Relaxed surfaces of Au4Ge3P5 (P1)

Miller indices refer to the conventional cell with roughly a = 21.9 Å, b = 6.1 Å, c = 6.2 Å, alpha = 90.2°, beta = 121.2°, gamma = 90.0°. A slab's termination, or an adsorbate's site, needn't be the most stable one. Unless it was free, the lattice is the bulk crystal's, which may come from another functional.

A (100) slab (12 Au, 9 Ge and 15 P atoms), relaxed in RPBE with the first 18 atoms held:
36
Lattice="6.1859 0 0 -0.0291 6.2532 0 0 0 31.5525" pbc="T T F"
P 5.358 4.312 5.745
P 0.8 1.199 5.757
Au 4.659 1.95 6.304
Au 1.468 5.071 6.306
P 3.909 5.789 6.611
P 2.21 2.653 6.698
Ge 3.876 5.534 8.977
Ge 2.361 2.408 9.12
Au 1.571 0.031 9.624
Au 4.72 3.236 9.595
Ge 5.434 0.897 10.104
P 0.796 4.015 10.107
P 0.763 3.689 12.332
P 5.382 0.55 12.457
Au 1.473 1.38 12.809
Au 4.677 4.496 12.834
Ge 3.834 2.149 13.32
Ge 2.304 5.29 13.306
P 3.814 1.848 15.71
P 2.22 4.972 15.691
Au 1.535 2.665 16.121
Au 4.494 5.79 16.132
Ge 0.705 0.315 16.624
Ge 5.352 3.445 16.633
P 0.752 0.007 19.01
P 5.336 3.137 19.016
Au 4.663 0.825 19.449
Au 1.422 3.952 19.45
Ge 2.29 1.606 19.944
Ge 3.79 4.729 19.948
P 2.19 1.37 22.356
P 3.894 4.495 22.359
Au 4.632 2.08 22.721
Au 1.448 5.207 22.72
P 0.766 2.832 23.271
P 5.311 5.961 23.271

A (100) slab with H added as an adsorbate (12 Au, 9 Ge, 1 H and 15 P atoms), relaxed in RPBE with the first 18 atoms held:
37
Lattice="6.1859 0 0 -0.0291 6.2532 0 0 0 31.5525" pbc="T T F"
P 0.755 2.837 5.769
P 5.302 5.966 5.77
Au 4.622 2.086 6.319
Au 1.439 5.212 6.319
P 2.178 1.376 6.685
P 3.887 4.499 6.683
Ge 2.275 1.612 9.097
Ge 3.785 4.734 9.094
Au 4.652 0.839 9.581
Au 1.411 3.965 9.581
P 0.734 0.014 10.036
P 5.335 3.142 10.035
Ge 0.696 0.317 12.438
Ge 5.348 3.446 12.431
Au 1.534 2.667 12.917
Au 4.482 5.793 12.908
P 3.806 1.847 13.336
P 2.215 4.971 13.354
Ge 3.835 2.139 15.724
Ge 2.306 5.277 15.74
Au 4.677 4.482 16.229
Au 1.476 1.365 16.252
P 5.38 0.538 16.598
P 0.767 3.676 16.724
Ge 5.424 0.877 18.948
P 0.8 3.988 18.951
Au 1.558 0.011 19.416
Au 4.713 3.216 19.462
Ge 2.361 2.368 19.901
Ge 3.852 5.507 20
P 2.205 2.636 22.344
P 3.863 5.851 22.375
Au 4.649 1.928 22.747
Au 1.514 5.11 22.751
P 5.372 4.31 23.024
P 0.823 1.223 23.342
H 5.239 4.443 24.442

A (100) slab with H added as an adsorbate (12 Au, 9 Ge, 1 H and 15 P atoms), relaxed in RPBE with the first 18 atoms held:
37
Lattice="6.1859 0 0 -0.0291 6.2532 0 0 0 31.5525" pbc="T T F"
P 5.358 4.312 5.745
P 0.8 1.199 5.757
Au 4.659 1.95 6.304
Au 1.468 5.071 6.306
P 3.909 5.789 6.611
P 2.21 2.653 6.698
Ge 3.876 5.534 8.977
Ge 2.361 2.408 9.12
Au 1.571 0.031 9.624
Au 4.72 3.236 9.595
Ge 5.434 0.897 10.104
P 0.796 4.015 10.107
P 0.763 3.689 12.332
P 5.382 0.55 12.457
Au 1.473 1.38 12.809
Au 4.677 4.496 12.834
Ge 3.834 2.149 13.32
Ge 2.304 5.29 13.306
P 3.809 1.852 15.721
P 2.22 4.975 15.699
Au 1.537 2.671 16.14
Au 4.486 5.797 16.15
Ge 0.704 0.318 16.618
Ge 5.348 3.451 16.629
P 0.747 0.013 19.018
P 5.344 3.15 19.028
Au 4.668 0.838 19.461
Au 1.429 3.965 19.461
Ge 2.295 1.614 19.917
Ge 3.8 4.74 19.961
P 2.245 1.313 22.334
P 3.893 4.519 22.386
Au 4.588 2.05 22.742
Au 1.451 5.235 22.735
P 0.733 2.849 22.991
P 5.288 5.942 23.327
H 0.897 2.685 24.401

A (100) slab with Cl added as an adsorbate (12 Au, 1 Cl, 9 Ge and 15 P atoms), relaxed in RPBE with the first 18 atoms held:
37
Lattice="6.1859 0 0 -0.0291 6.2532 0 0 0 31.5525" pbc="T T F"
P 0.755 2.837 5.769
P 5.302 5.966 5.77
Au 4.622 2.086 6.319
Au 1.439 5.212 6.319
P 2.178 1.376 6.685
P 3.887 4.499 6.683
Ge 2.275 1.612 9.097
Ge 3.785 4.734 9.094
Au 4.652 0.839 9.581
Au 1.411 3.965 9.581
P 0.734 0.014 10.036
P 5.335 3.142 10.035
Ge 0.696 0.317 12.438
Ge 5.348 3.446 12.431
Au 1.534 2.667 12.917
Au 4.482 5.793 12.908
P 3.806 1.847 13.336
P 2.215 4.971 13.354
Ge 3.829 2.146 15.724
Ge 2.298 5.284 15.738
Au 1.468 1.373 16.247
Au 4.668 4.491 16.228
P 5.374 0.547 16.602
P 0.758 3.684 16.717
P 0.799 4.002 18.942
Ge 5.427 0.896 18.952
Au 1.561 0.025 19.418
Au 4.715 3.231 19.475
Ge 2.351 2.392 19.895
Ge 3.862 5.519 20.011
P 2.135 2.706 22.314
P 3.796 5.923 22.374
Au 4.587 1.999 22.728
Au 1.437 5.18 22.73
P 5.292 4.386 23.082
P 0.763 1.293 23.324
Cl 5.127 4.523 25.167

A (100) slab with Cl added as an adsorbate (12 Au, 1 Cl, 9 Ge and 15 P atoms), relaxed in RPBE with the first 18 atoms held:
37
Lattice="6.1859 0 0 -0.0291 6.2532 0 0 0 31.5525" pbc="T T F"
P 5.358 4.312 5.745
P 0.8 1.199 5.757
Au 4.659 1.95 6.304
Au 1.468 5.071 6.306
P 3.909 5.789 6.611
P 2.21 2.653 6.698
Ge 3.876 5.534 8.977
Ge 2.361 2.408 9.12
Au 1.571 0.031 9.624
Au 4.72 3.236 9.595
Ge 5.434 0.897 10.104
P 0.796 4.015 10.107
P 0.763 3.689 12.332
P 5.382 0.55 12.457
Au 1.473 1.38 12.809
Au 4.677 4.496 12.834
Ge 3.834 2.149 13.32
Ge 2.304 5.29 13.306
P 3.805 1.848 15.719
P 2.216 4.972 15.7
Au 1.532 2.669 16.139
Au 4.482 5.793 16.148
Ge 0.698 0.317 16.615
Ge 5.344 3.446 16.63
P 0.742 0.019 19.015
P 5.342 3.145 19.029
Au 4.658 0.841 19.473
Au 1.417 3.966 19.465
Ge 3.789 4.744 19.928
Ge 2.274 1.611 19.952
P 3.796 4.406 22.341
P 2.145 1.363 22.362
Au 4.59 2.078 22.724
Au 1.439 5.149 22.735
P 5.288 5.944 23.069
P 0.751 2.784 23.318
Cl 5.055 5.752 25.141

A (100) slab (12 Au, 9 Ge and 15 P atoms), relaxed in RPBE with the first 18 atoms held:
36
Lattice="6.1859 0 0 -0.0291 6.2532 0 0 0 31.5525" pbc="T T F"
P 0.755 2.837 5.769
P 5.302 5.966 5.77
Au 4.622 2.086 6.319
Au 1.439 5.212 6.319
P 2.178 1.376 6.685
P 3.887 4.499 6.683
Ge 2.275 1.612 9.097
Ge 3.785 4.734 9.094
Au 4.652 0.839 9.581
Au 1.411 3.965 9.581
P 0.734 0.014 10.036
P 5.335 3.142 10.035
Ge 0.696 0.317 12.438
Ge 5.348 3.446 12.431
Au 1.534 2.667 12.917
Au 4.482 5.793 12.908
P 3.806 1.847 13.336
P 2.215 4.971 13.354
Ge 3.821 2.152 15.723
Ge 2.291 5.287 15.742
Au 4.662 4.494 16.234
Au 1.46 1.378 16.265
P 5.361 0.549 16.623
P 0.753 3.692 16.73
P 0.794 4.032 18.947
Ge 5.374 0.927 18.963
Au 1.551 0.066 19.409
Au 4.7 3.276 19.475
Ge 2.342 2.43 19.934
Ge 3.854 5.552 20.092
P 2.17 2.72 22.353
P 3.867 5.865 22.45
Au 1.426 5.139 22.748
Au 4.614 2.022 22.758
P 0.762 1.266 23.302
P 5.316 4.381 23.309
